Relaxed structures: Pt2Al3 with In on 1 of 12 Al sites

The cell and atoms relaxed within their starting symmetry. The learned potential PET-MAD chose the sites of any additives.

The crystal (Al11InPt8), relaxed in r2SCAN:
{"group": "Cm", "cell": {"a": 10.485, "b": 8.466, "c": 9.018, "beta": 125.53}, "sites": [["Al", "2a", 0.0001, 0, 0.9992], ["Al", "2a", 0.157, 0, 0.6679], ["Al", "2a", 0.162, 0.5, 0.6747], ["Al", "2a", 0.3441, 0.5, 0.3341], ["Al", "2a", 0.4982, 0, 0.9997], ["Al", "4b", 0.0919, 0.2493, 0.8325], ["Al", "4b", 0.246, 0.2497, 0.5009], ["Al", "4b", 0.406, 0.2551, 0.1619], ["In", "2a", 0.3481, 0, 0.3343], ["Pt", "2a", 0.0801, 0, 0.3338], ["Pt", "2a", 0.0976, 0.5, 0.3357], ["Pt", "2a", 0.4189, 0.5, 0.6688], ["Pt", "2a", 0.4192, 0, 0.677], ["Pt", "4b", 0.162, 0.2558, 0.1596], ["Pt", "4b", 0.3314, 0.2509, 0.8324]]}
